Relaxed crystal structures

Rb2NbCl6 (I4/mmm), relaxed in r2SCAN:
{"group": "I4/mmm", "cell": {"a": 7.347, "c": 9.622}, "sites": [["Rb", "4d", 0, 0.5, 0.25], ["Nb", "2a", 0, 0, 0], ["Cl", "4e", 0, 0, 0.2476], ["Cl", "8h", 0.2356, 0.2356, 0]]}

RbCaCl3 (Pm-3m), relaxed in r2SCAN:
{"group": "Pm-3m", "cell": {"a": 5.369}, "sites": [["Rb", "1b", 0.5, 0.5, 0.5], ["Ca", "1a", 0, 0, 0], ["Cl", "3d", 0.5, 0, 0]]}

RbCl (Pm-3m), relaxed in r2SCAN:
{"group": "Pm-3m", "cell": {"a": 3.934}, "sites": [["Rb", "1a", 0, 0, 0], ["Cl", "1b", 0.5, 0.5, 0.5]]}

RbSc2Cl6 (Fd-3m), relaxed in r2SCAN:
{"group": "Fd-3m", "origin": 2, "cell": {"a": 13.235}, "sites": [["Rb", "8b", 0.375, 0.375, 0.375], ["Sc", "16c", 0, 0, 0], ["Cl", "48f", 0.3233, 0.125, 0.125]]}

RbSc2Cl6 (Fd-3m), no spin, relaxed in r2SCAN:
{"group": "Fd-3m", "origin": 2, "cell": {"a": 13.128}, "sites": [["Rb", "8b", 0.375, 0.375, 0.375], ["Sc", "16c", 0, 0, 0], ["Cl", "48f", 0.3266, 0.125, 0.125]]}

RbY2Cl7 (Cmmm), relaxed in r2SCAN:
{"group": "Cmmm", "cell": {"a": 8.463, "b": 13.592, "c": 5.273}, "sites": [["Rb", "2c", 0.5, 0, 0.5], ["Y", "4i", 0, 0.1973, 0], ["Cl", "2a", 0, 0, 0], ["Cl", "4j", 0, 0.2077, 0.5], ["Cl", "8p", 0.1885, 0.3608, 0]]}

RbGd2Cl7 (Cmmm), relaxed in r2SCAN:
{"group": "Cmmm", "cell": {"a": 8.547, "b": 13.71, "c": 5.337}, "sites": [["Rb", "2c", 0.5, 0, 0.5], ["Gd", "4i", 0, 0.1974, 0], ["Cl", "2a", 0, 0, 0], ["Cl", "4j", 0, 0.2095, 0.5], ["Cl", "8p", 0.1885, 0.3613, 0]]}

RbLu2Cl6 (Fm-3m), relaxed in r2SCAN:
{"group": "Fm-3m", "cell": {"a": 10.349}, "sites": [["Rb", "4a", 0, 0, 0], ["Lu", "8c", 0.25, 0.25, 0.25], ["Cl", "24d", 0, 0.25, 0.25]]}

RbCdCl3 (Pm-3m), relaxed in r2SCAN:
{"group": "Pm-3m", "cell": {"a": 5.213}, "sites": [["Rb", "1b", 0.5, 0.5, 0.5], ["Cd", "1a", 0, 0, 0], ["Cl", "3d", 0.5, 0, 0]]}

RbHgCl3 (Pm-3m), relaxed in r2SCAN:
{"group": "Pm-3m", "cell": {"a": 5.286}, "sites": [["Rb", "1b", 0.5, 0.5, 0.5], ["Hg", "1a", 0, 0, 0], ["Cl", "3d", 0.5, 0, 0]]}

RbY2Cl7 (C2/m), no spin, relaxed in r2SCAN:
{"group": "C2/m", "cell": {"a": 16.04, "b": 10.202, "c": 7.747, "beta": 115.8}, "sites": [["Rb", "4i", 0.2456, 0, 0.5239], ["Y", "8j", 0.0978, 0.2541, 0.8087], ["Cl", "4g", 0, 0.1769, 0], ["Cl", "4i", 0.1057, 0, 0.7327], ["Cl", "4i", 0.3983, 0, 0.0762], ["Cl", "8j", 0.0833, 0.2902, 0.444], ["Cl", "8j", 0.2289, 0.2118, 0.1756]]}
